Relaxed crystal structures

Co2AlB2 (Pmmm), relaxed in r2SCAN:
{"group": "Pmmm", "cell": {"a": 2.96, "b": 2.753, "c": 10.919}, "sites": [["Co", "1a", 0, 0, 0], ["Al", "2t", 0.5, 0.5, 0.1252], ["Co", "2q", 0, 0, 0.2746], ["B", "2t", 0.5, 0.5, 0.3361], ["B", "2r", 0, 0.5, 0.4209], ["Co", "1d", 0.5, 0, 0.5]]}

Co2AlB2 (I41/amd), relaxed in r2SCAN:
{"group": "I4_1/amd", "origin": 1, "cell": {"a": 2.848, "c": 21.983}, "sites": [["Al", "4a", 0, 0, 0], ["Co", "8e", 0, 0, 0.4248], ["B", "8e", 0, 0, 0.1028]]}

Fe2AlB2 (Cmmm), no spin, relaxed in r2SCAN:
{"group": "Cmmm", "cell": {"a": 2.925, "b": 11.222, "c": 2.674}, "sites": [["Fe", "4i", 0, 0.1484, 0], ["Al", "2c", 0.5, 0, 0.5], ["B", "4j", 0, 0.2942, 0.5]]}

Co2AlB2 (C2/m), relaxed in r2SCAN:
{"group": "C2/m", "cell": {"a": 6.038, "b": 5.069, "c": 5.971, "beta": 107.78}, "sites": [["Co", "4i", 0.0398, 0, 0.3057], ["Co", "4i", 0.3979, 0, 0.7232], ["Al", "4e", 0.25, 0.25, 0], ["B", "8j", 0.15, 0.3007, 0.5955]]}

Cr2CoB2 (Cmmm), relaxed in r2SCAN:
{"group": "Cmmm", "cell": {"a": 2.921, "b": 10.537, "c": 2.939}, "sites": [["Co", "2a", 0, 0, 0], ["Cr", "4j", 0, 0.3593, 0.5], ["B", "4i", 0, 0.2037, 0]]}

Cr2CoB2 (P4/mbm), relaxed in r2SCAN:
{"group": "P4/mbm", "cell": {"a": 5.488, "c": 2.973}, "sites": [["Co", "2a", 0, 0, 0], ["Cr", "4h", 0.1735, 0.6735, 0.5], ["B", "4g", 0.3845, 0.8845, 0]]}
